Relaxed point defects in TlMnSbO6 (P312)

Each is one defect in a periodic cell, named by the atoms that it adds and removes. Nearby atoms may have rearranged, and its site needn't be the most stable one. Unless it was free, the lattice is the bulk crystal's, which may come from another functional.

One O vacancy (Mn8O47Sb8Tl8), relaxed in r2SCAN+U:
71
Lattice="5.1135 8.8569 0 -10.2271 0 0 -7.6703 13.2853 9.4482" pbc="T T T"
O -6.083 1.553 0.512
O -0.983 1.574 0.454
O -8.704 2.74 0.511
O -3.653 2.707 0.479
O -5.872 4.293 0.506
O -3.549 6.043 0.464
O 1.591 5.992 0.501
O -1.035 7.135 0.456
O -6.154 7.181 0.5
O -3.295 8.719 0.493
O 1.799 8.713 0.494
Mn -2.632 7.281 1.524
Sb 2.481 10.253 1.534
Mn -10.295 2.842 1.558
Mn -5.185 2.856 1.558
Sb -5.175 5.816 1.559
Sb -0.011 5.945 1.634
Mn -7.699 7.323 1.552
Sb -2.625 10.227 1.594
O -9.654 4.344 2.539
O -1.747 5.922 2.531
O -6.811 11.682 2.531
O -4.478 4.289 2.597
O -6.839 5.996 2.615
O -4.175 7.158 2.613
O -7.019 8.742 2.585
O -1.873 8.677 2.58
O 0.827 10.416 2.618
O -1.648 11.605 2.634
O -9.273 7.25 2.66
O -4.222 10.321 2.702
Tl -5.133 8.766 3.938
Tl -7.74 13.175 3.939
Tl -2.589 13.197 3.923
Tl -10.285 8.832 3.955
O -13.482 8.733 5.249
O -8.388 8.734 5.218
O -6.059 10.448 5.208
O -8.703 11.589 5.234
O -3.569 11.633 5.214
O -10.929 13.147 5.221
O -5.834 13.177 5.192
O -8.576 14.85 5.207
O -3.475 14.849 5.201
O -0.996 16.042 5.204
O -6.117 16.066 5.224
O -11.166 10.428 5.257
Sb -7.702 10.249 6.295
Sb -12.833 10.271 6.3
Mn -10.262 11.729 6.304
Mn -5.161 11.746 6.26
Sb -10.247 14.675 6.262
Sb -5.142 14.691 6.258
Mn -7.698 16.165 6.292
Mn -2.578 16.168 6.264
O -14.5 10.472 7.311
O -11.847 11.631 7.348
O -6.739 11.641 7.319
O -9.568 13.154 7.337
O -4.468 13.171 7.323
O -11.915 14.852 7.31
O -6.795 14.858 7.331
O -9.254 16.007 7.316
O -4.152 16.036 7.32
O -1.889 17.577 7.322
O -9.375 10.41 7.352
O -7.063 17.597 7.405
Tl -12.84 13.241 8.621
Tl -7.708 13.223 8.641
Tl -5.142 17.598 8.644
Tl -10.216 17.628 8.687
